Relaxed surfaces of CrMgB4 (Immm)

Miller indices refer to the conventional cell with roughly a = 3.0 Å, b = 5.2 Å, c = 6.4 Å. A slab's termination, or an adsorbate's site, needn't be the most stable one. Unless it was free, the lattice is the bulk crystal's, which may come from another functional.

A (112) slab (24 B, 6 Cr and 6 Mg atoms), relaxed in r2SCAN:
36
Lattice="4.437 0 0 -2.0443 5.653 0 0 0 25.1532" pbc="T T F"
B 3.352 1.233 7.22
Mg 0.035 4.816 7.206
B 2.207 3.962 7.29
Cr 1.133 2.039 7.613
B 3.28 2.788 7.688
B 2.236 5.596 7.657
B 0.871 0.28 9.153
B -0.133 3.144 9.171
Mg 3.079 1.094 9.522
Cr 2.05 3.907 9.6
B 0.84 1.901 9.846
B -0.201 4.732 9.829
B 1.851 2.228 11.246
B 0.838 5.078 11.225
Cr 0.653 0.214 11.547
Mg -0.368 3.05 11.553
B 2.85 1.029 11.9
B 1.84 3.861 11.887
B 3.908 1.376 13.253
B 2.873 4.196 13.267
Cr 1.668 2.19 13.606
Mg 0.645 5.007 13.601
B 0.47 0.177 13.907
B -0.561 2.98 13.928
B 1.481 0.504 15.307
B 0.478 3.326 15.324
Mg 3.679 1.311 15.631
Cr 2.664 4.151 15.554
B 1.45 2.124 16.001
B 0.41 4.914 15.982
Cr 1.188 0.366 17.54
B 2.477 2.462 17.496
B 1.434 5.27 17.465
B 3.407 1.172 17.933
Mg 0.241 3.242 17.947
B 2.507 4.096 17.863

A (112) slab with H added as an adsorbate (48 B, 12 Cr, 1 H and 12 Mg atoms, net moment 0.2 μB), relaxed in r2SCAN with the first 36 atoms held:
73
Lattice="2.3927 5.653 0 -6.4813 5.653 0 0 0 25.1532" pbc="T T F"
B -1.085 1.233 5.97
B -2.23 3.962 6.04
Mg -4.402 4.816 5.956
Mg 0.035 4.816 5.956
B -3.129 6.886 5.97
B -4.275 9.615 6.04
B -1.157 2.788 6.438
B -2.201 5.596 6.407
B 2.236 5.596 6.407
Cr -5.349 7.692 6.363
Cr -0.912 7.692 6.363
B -3.201 8.441 6.438
B -0.133 3.144 7.921
B -5.611 5.933 7.903
B -1.174 5.933 7.903
B -2.178 8.797 7.921
Cr -2.387 3.907 8.35
Mg -3.403 6.747 8.272
Mg 1.034 6.747 8.272
Cr -4.432 9.56 8.35
B -4.638 4.732 8.579
B -0.201 4.732 8.579
B -5.642 7.554 8.596
B -1.205 7.554 8.596
B -3.599 5.078 9.975
B 0.838 5.078 9.975
B -4.63 7.881 9.996
B -0.193 7.881 9.996
Mg -0.368 3.05 10.303
Cr -5.829 5.867 10.297
Cr -1.392 5.867 10.297
Mg -2.413 8.703 10.303
B -2.597 3.861 10.637
B -4.641 9.515 10.637
B -3.631 6.682 10.65
B 0.806 6.682 10.65
B -0.529 1.376 12
B -1.562 4.199 12.011
B -2.579 7.03 12.006
B -3.61 9.847 12.025
Mg -3.792 5.006 12.349
Mg 0.647 5.006 12.347
Cr -0.376 7.839 12.349
Cr -4.815 7.837 12.363
B -0.56 2.983 12.672
B -6.011 5.833 12.656
B -1.576 5.83 12.654
B -2.609 8.637 12.683
B -0.557 6.157 14.045
B 0.478 3.329 14.064
B -5 6.155 14.055
B -1.561 8.983 14.072
Cr -1.767 4.147 14.296
Mg -0.756 1.32 14.367
Mg -2.798 6.965 14.371
Cr -3.801 9.816 14.351
B -4.026 4.916 14.74
B 0.421 4.92 14.724
B -0.58 7.779 14.734
B -5.026 7.792 14.752
B -1.939 2.466 16.23
B -2.995 5.282 16.197
B 1.434 5.276 16.155
B -4.011 8.125 16.211
Cr -0.85 6.028 16.283
Cr -5.275 6.11 16.272
B -1.935 4.1 16.607
Mg -1.769 8.847 16.615
B -0.991 1.182 16.672
Mg 0.235 3.257 16.703
B -3.061 6.844 16.682
B -3.996 9.75 16.672
H -3.144 10.177 17.517

A (112) slab with H added as an adsorbate (48 B, 12 Cr, 1 H and 12 Mg atoms, net moment 0.6 μB), relaxed in r2SCAN with the first 36 atoms held:
73
Lattice="2.3927 5.653 0 -6.4813 5.653 0 0 0 25.1532" pbc="T T F"
B -1.085 1.233 5.97
B -2.23 3.962 6.04
Mg -4.402 4.816 5.956
Mg 0.035 4.816 5.956
B -3.129 6.886 5.97
B -4.275 9.615 6.04
B -1.157 2.788 6.438
B -2.201 5.596 6.407
B 2.236 5.596 6.407
Cr -5.349 7.692 6.363
Cr -0.912 7.692 6.363
B -3.201 8.441 6.438
B -0.133 3.144 7.921
B -5.611 5.933 7.903
B -1.174 5.933 7.903
B -2.178 8.797 7.921
Cr -2.387 3.907 8.35
Mg -3.403 6.747 8.272
Mg 1.034 6.747 8.272
Cr -4.432 9.56 8.35
B -4.638 4.732 8.579
B -0.201 4.732 8.579
B -5.642 7.554 8.596
B -1.205 7.554 8.596
B -3.599 5.078 9.975
B 0.838 5.078 9.975
B -4.63 7.881 9.996
B -0.193 7.881 9.996
Mg -0.368 3.05 10.303
Cr -5.829 5.867 10.297
Cr -1.392 5.867 10.297
Mg -2.413 8.703 10.303
B -2.597 3.861 10.637
B -4.641 9.515 10.637
B -3.631 6.682 10.65
B 0.806 6.682 10.65
B -0.534 1.375 12.013
B -1.564 4.196 12.016
B -2.574 7.029 12.001
B -3.61 9.853 12.016
Mg -3.793 5.009 12.348
Mg 0.645 5.009 12.352
Cr -4.817 7.84 12.357
Cr -0.375 7.839 12.358
B -0.565 2.976 12.681
B -6.014 5.828 12.66
B -1.573 5.829 12.655
B -2.61 8.636 12.676
B 0.484 3.33 14.067
B -4.996 6.16 14.052
B -0.56 6.155 14.054
B -1.567 8.98 14.058
Cr -1.762 4.146 14.298
Cr -3.826 9.808 14.314
Mg -0.749 1.317 14.445
Mg -2.794 6.969 14.379
B -4.013 4.907 14.719
B 0.427 4.92 14.735
B -0.583 7.788 14.74
B -5.022 7.782 14.751
B -1.957 2.469 16.175
B -3.002 5.27 16.197
B 1.439 5.286 16.184
B -3.992 8.119 16.234
Cr -5.209 5.993 16.271
Cr -0.882 6.02 16.292
B -1.931 4.092 16.592
B -3.989 9.753 16.613
Mg 0.236 3.269 16.7
B -3.051 6.831 16.682
Mg -1.794 8.887 16.691
B -1.013 1.206 16.808
H -0.477 1.415 17.898

A (112) slab with N added as an adsorbate (48 B, 12 Cr, 12 Mg and 1 N atoms, net moment 0.6 μB), relaxed in r2SCAN with the first 36 atoms held:
73
Lattice="2.3927 5.653 0 -6.4813 5.653 0 0 0 25.1532" pbc="T T F"
B -1.085 1.233 5.97
B -2.23 3.962 6.04
Mg -4.402 4.816 5.956
Mg 0.035 4.816 5.956
B -3.129 6.886 5.97
B -4.275 9.615 6.04
B -1.157 2.788 6.438
B -2.201 5.596 6.407
B 2.236 5.596 6.407
Cr -5.349 7.692 6.363
Cr -0.912 7.692 6.363
B -3.201 8.441 6.438
B -0.133 3.144 7.921
B -5.611 5.933 7.903
B -1.174 5.933 7.903
B -2.178 8.797 7.921
Cr -2.387 3.907 8.35
Mg -3.403 6.747 8.272
Mg 1.034 6.747 8.272
Cr -4.432 9.56 8.35
B -4.638 4.732 8.579
B -0.201 4.732 8.579
B -5.642 7.554 8.596
B -1.205 7.554 8.596
B -3.599 5.078 9.975
B 0.838 5.078 9.975
B -4.63 7.881 9.996
B -0.193 7.881 9.996
Mg -0.368 3.05 10.303
Cr -5.829 5.867 10.297
Cr -1.392 5.867 10.297
Mg -2.413 8.703 10.303
B -2.597 3.861 10.637
B -4.641 9.515 10.637
B -3.631 6.682 10.65
B 0.806 6.682 10.65
B -0.526 1.372 12.001
B -1.566 4.195 12.016
B -2.576 7.028 12.003
B -3.608 9.851 12.019
Mg 0.645 5.004 12.348
Mg -3.796 5.007 12.356
Cr -4.81 7.846 12.354
Cr -0.38 7.841 12.354
B -0.565 2.975 12.678
B -6.013 5.823 12.667
B -1.576 5.83 12.652
B -2.608 8.635 12.684
B -0.558 6.155 14.043
B 0.475 3.314 14.071
B -5.003 6.163 14.058
B -1.573 8.978 14.089
Cr -1.77 4.149 14.292
Cr -3.826 9.796 14.337
Mg -0.749 1.302 14.386
Mg -2.802 6.977 14.381
B -4.034 4.92 14.741
B 0.416 4.911 14.72
B -5.026 7.768 14.766
B -0.594 7.777 14.751
B -2.951 5.267 16.149
B -1.953 2.455 16.249
B 1.382 5.238 16.175
B -4.036 8.06 16.232
Cr -0.853 6.016 16.262
Cr -5.238 5.935 16.371
B -1.905 4.091 16.576
B -1.091 1.126 16.676
Mg 0.229 3.205 16.685
B -3.021 6.823 16.666
B -4.051 9.712 16.829
Mg -1.712 8.811 16.96
N -2.958 10.256 17.594
